Relaxed structures: InAs0.5625P0.4375/InAs0.125P0.875 on InP(001)

Each layer is strained to the substrate's lattice, and an alloy is one quasirandom cell.

A superlattice of the two layers (As19In48P29), relaxed in r2SCAN:
96
Lattice="8.3226 0 0 0 8.3226 0 0 0 36.1653" pbc="T T T"
In 4.17 4.2 0.738
In 8.315 4.178 0.722
In 8.286 8.305 0.748
In 4.197 8.283 0.764
As 2.079 4.18 2.293
As 6.245 4.177 2.295
As 2.078 8.304 2.29
P 6.243 8.302 2.272
In 6.241 2.032 3.77
In 2.079 2.08 3.836
In 6.215 6.287 3.824
In 2.115 6.244 3.889
As 4.185 2.075 5.371
As 8.297 2.074 5.374
As 8.302 6.249 5.388
P 4.189 6.25 5.36
In 4.212 4.211 6.881
In 8.272 4.159 6.942
In 4.206 8.275 6.892
In 8.278 0.002 6.952
As 2.099 4.177 8.431
P 6.222 4.177 8.438
As 2.099 8.307 8.43
P 6.223 8.308 8.438
In 6.198 2.08 9.885
In 6.238 6.243 9.932
In 2.131 2.074 9.972
In 2.081 6.249 10.018
P 4.191 2.068 11.446
As 8.299 2.069 11.448
P 4.186 6.252 11.444
P 8.296 6.254 11.441
In 4.171 4.16 12.888
In 8.317 4.211 12.941
In 4.211 8.321 12.934
In 8.272 8.273 12.987
As 2.102 4.18 14.475
As 6.224 4.176 14.479
As 2.099 8.305 14.475
P 6.222 8.302 14.493
In 6.24 2.044 15.972
In 2.082 2.079 16.018
In 6.181 6.272 16.026
In 2.146 6.244 16.073
As 8.309 6.237 17.536
As 4.178 2.085 17.567
As 8.306 2.085 17.562
P 4.18 6.238 17.591
In 4.172 4.194 19.116
In 8.313 4.176 19.127
In 4.204 8.289 19.089
In 8.281 8.308 19.1
P 2.08 4.18 20.586
P 6.243 4.178 20.605
As 2.081 8.306 20.603
P 6.243 8.305 20.609
In 6.276 2.082 22.05
In 2.044 2.126 22.081
In 2.079 6.199 22.135
In 6.244 6.24 22.104
As 4.168 2.087 23.582
P 8.314 2.088 23.575
P 4.169 6.234 23.587
P 8.315 6.235 23.589
In 0 0.002 25.048
In 4.165 4.2 25.1
In 8.316 4.16 25.059
In 4.16 8.283 25.089
P 2.07 4.166 26.541
P 6.251 4.166 26.54
P 2.07 8.318 26.541
P 6.251 8.318 26.54
In 2.08 2.081 28.006
In 6.242 2.087 27.999
In 2.075 6.242 28.015
In 6.247 6.236 28.006
P 4.166 2.092 29.473
P 8.317 2.092 29.473
P 4.166 6.232 29.476
P 8.317 6.232 29.471
In 4.202 0.003 30.924
In 8.282 8.317 30.911
In 0.001 4.169 30.956
In 4.159 4.16 30.968
P 2.072 4.169 32.443
P 6.249 4.168 32.429
As 2.074 8.316 32.427
P 6.25 8.316 32.428
In 2.024 2.114 33.934
In 6.294 2.082 33.883
In 6.243 6.241 33.911
In 2.08 6.211 33.962
As 4.175 2.075 35.405
P 8.305 2.078 35.441
P 4.177 6.245 35.406
P 8.307 6.246 35.408
